Relaxed structures from a DFT study of the aqueous cleavage of the Si-Ge bond of SiH(GeH3)(OH)-GeH3 (a cluster model of SiGe) by HF; 3 further explicit waters

They can include metastable forms and fragments. Learned potentials proposed many of the starting structures.

The reactants' complex (1 F, 2 Ge, 15 H, 4 O and 1 Si atoms, singlet), relaxed in B3LYP-D4 in a continuum of water:
23
pbc="F F F"
O 0.509 0.303 1.587
Si 1.366 1.02 0.346
Ge 2.57 -0.678 -0.835
Ge -0.094 2.181 -1.155
F -3.122 -0.452 -0.11
O 0.074 -2.388 1.273
O -2.015 1.105 1.844
O -1.319 -1.812 -0.927
H 0.304 -1.453 1.494
H 2.341 1.988 0.923
H 3.261 -1.666 0.13
H 1.626 -1.487 -1.749
H 3.656 -0.035 -1.725
H 0.739 2.946 -2.207
H -0.991 3.202 -0.421
H -1.011 1.192 -1.904
H -0.428 0.623 1.733
H -0.761 -2.085 -0.141
H 0.924 -2.823 1.105
H -2.479 0.599 1.141
H -2.08 2.033 1.566
H -0.729 -1.287 -1.493
H -2.344 -1.026 -0.473

The products' complex (1 F, 2 Ge, 15 H, 4 O and 1 Si atoms, singlet), relaxed in B3LYP-D4 in a continuum of water:
23
pbc="F F F"
O 0.265 -1.489 -0.739
Si 0.332 -0.873 -2.25
Ge 1.383 1.273 -2.364
Ge -1.328 1.925 0.661
F 1.237 -1.882 -3.169
O -1.811 -1.886 1.055
O -0.178 -0.83 3.008
O 1.86 -0.727 1.192
H 0.931 -1.2 -0.036
H -1.027 -0.96 -2.826
H 2.459 1.395 -1.269
H 2.052 1.455 -3.741
H 0.347 2.394 -2.168
H -2.033 1.606 1.991
H -1.64 3.377 0.254
H -1.837 0.972 -0.433
H -1.152 -1.815 0.328
H 0.189 1.756 0.826
H -0.524 0.052 3.212
H 1.184 -0.688 1.918
H 2.097 0.198 1.018
H -1.971 -2.837 1.159
H -0.834 -1.215 2.374

An intermediate (1 F, 2 Ge, 15 H, 4 O and 1 Si atoms, singlet), relaxed in B3LYP-D4 in a continuum of water:
23
pbc="F F F"
O -1.711 0.06 0.377
Si -0.84 1.336 -0.388
Ge 1.49 1.035 -0.9
Ge -1.527 0.596 -2.722
F -0.432 1.885 1.264
O 0.801 0.477 3.16
O -0.426 -1.452 2.02
O 1.283 -2.683 0.534
H 0.924 -3.467 0.089
H -1.497 2.654 -0.624
H 1.769 -0.426 -1.346
H 1.906 1.909 -2.109
H 2.493 1.341 0.243
H -1.135 1.662 -3.798
H -0.931 -0.725 -3.315
H -3.063 0.41 -2.975
H 1.524 -2.073 -0.185
H 0.456 1.124 2.5
H 1.763 0.462 3.03
H -0.988 -0.883 1.378
H 0.125 -0.763 2.554
H -2.219 -0.505 -0.223
H 0.235 -1.972 1.436

An intermediate (1 F, 2 Ge, 15 H, 4 O and 1 Si atoms, singlet), relaxed in B3LYP-D4 in a continuum of water:
23
pbc="F F F"
O -1.547 -0.05 -0.939
Si -1.094 -1.634 -0.938
Ge -1.108 -2.604 1.244
Ge -0.398 1.702 2.024
F 0.453 -1.694 -1.493
O 1.722 1.841 -0.363
O 0.072 1.76 -2.342
O 2.802 -0.51 -0.397
H -1.55 0.425 -0.075
H -1.872 -2.313 -1.994
H -2.491 -2.409 1.888
H -0.803 -4.109 1.135
H -0.034 -1.924 2.11
H -1.168 2.949 2.641
H -1.728 0.978 1.484
H -0.319 0.852 3.363
H 2.113 -1.069 -0.802
H 1.091 1.862 -1.173
H 1.091 1.832 0.482
H -0.378 2.601 -2.52
H -0.616 1.164 -1.968
H 2.191 0.932 -0.381
H 3.57 -0.582 -0.986

An intermediate (1 F, 2 Ge, 15 H, 4 O and 1 Si atoms, singlet), relaxed in B3LYP-D4 in a continuum of water:
23
pbc="F F F"
O 0.366 -0.279 0.975
Si 0.797 -0.582 -0.723
Ge -0.423 0.571 -2.444
Ge -0.665 -2.609 -0.787
F 1.864 0.814 -0.519
O 1.213 3.387 0.053
O -1.482 -1.44 2.348
O 0.739 1.873 2.268
H -0.369 -0.78 1.47
H 1.992 -1.418 -1.032
H -1.022 -0.403 -3.486
H 0.385 1.641 -3.22
H -1.624 1.306 -1.797
H -2.215 -2.431 -0.742
H -0.392 -3.721 0.276
H -0.413 -3.33 -2.149
H 1.445 2.524 -0.352
H 0.404 3.668 -0.4
H 0.896 2.563 1.573
H -2.335 -1.438 1.883
H -1.288 -2.379 2.502
H 0.586 0.598 1.488
H 1.541 1.866 2.814
